Relaxed crystal structures

Sc2CF2 (C2/m), relaxed in r2SCAN:
{"group": "C2/m", "cell": {"a": 11.494, "b": 3.215, "c": 8.758, "beta": 109.02}, "sites": [["Sc", "4i", -0.0421, 0, 0.2583], ["Sc", "4i", 0.6845, 0, 0.0993], ["C", "4i", 0.6781, 0, 0.8403], ["F", "4i", 0.5903, 0, 0.272], ["F", "2a", 0, 0, 0], ["F", "2c", 0, 0, 0.5]]}

Y2CF2 (P63mc), relaxed in r2SCAN:
{"group": "P6_3mc", "cell": {"a": 3.616, "c": 13.179}, "sites": [["Y", "2a", 0, 0, 0.3534], ["Y", "2b", "1/3", "2/3", 0.6466], ["C", "2b", "1/3", "2/3", 0.2474], ["F", "2a", 0, 0, 0.0555], ["F", "2b", "1/3", "2/3", 0.932]]}

Y2CF2 (P63mc), relaxed in r2SCAN:
{"group": "P6_3mc", "cell": {"a": 3.638, "c": 25.823}, "sites": [["Y", "2a", 0, 0, 0.0533], ["Y", "2a", 0, 0, 0.3068], ["Y", "2b", "1/3", "2/3", 0.2016], ["Y", "2b", "1/3", "2/3", 0.4481], ["C", "2b", "1/3", "2/3", -0.0001], ["C", "2b", "1/3", "2/3", 0.7535], ["F", "2a", 0, 0, 0.1567], ["F", "2a", 0, 0, 0.404], ["F", "2b", "1/3", "2/3", 0.5942], ["F", "2b", "1/3", "2/3", 0.3482]]}

Y2CF2 (R-3m), relaxed in r2SCAN:
{"group": "R-3m", "cell": {"a": 3.608, "c": 39.824}, "sites": [["Y", "6c", 0, 0, 0.7009], ["Y", "6c", 0, 0, 0.1324], ["C", "3a", 0, 0, 0], ["C", "3b", 0, 0, 0.5], ["F", "6c", 0, 0, 0.3954], ["F", "6c", 0, 0, 0.7707]]}

Y2CF2 (P63mc), relaxed in r2SCAN:
{"group": "P6_3mc", "cell": {"a": 3.646, "c": 38.468}, "sites": [["Y", "2a", 0, 0, 0.1156], ["Y", "2a", 0, 0, 0.2807], ["Y", "2a", 0, 0, 0.4458], ["Y", "2b", "1/3", "2/3", 0.545], ["Y", "2b", "1/3", "2/3", 0.7102], ["Y", "2b", "1/3", "2/3", 0.8753], ["C", "2b", "1/3", "2/3", 0.08], ["C", "2b", "1/3", "2/3", 0.2451], ["C", "2b", "1/3", "2/3", 0.4101], ["F", "2a", 0, 0, 0.0153], ["F", "2a", 0, 0, 0.1809], ["F", "2a", 0, 0, 0.346], ["F", "2b", "1/3", "2/3", 0.6436], ["F", "2b", "1/3", "2/3", 0.8087], ["F", "2b", "1/3", "2/3", 0.9735]]}
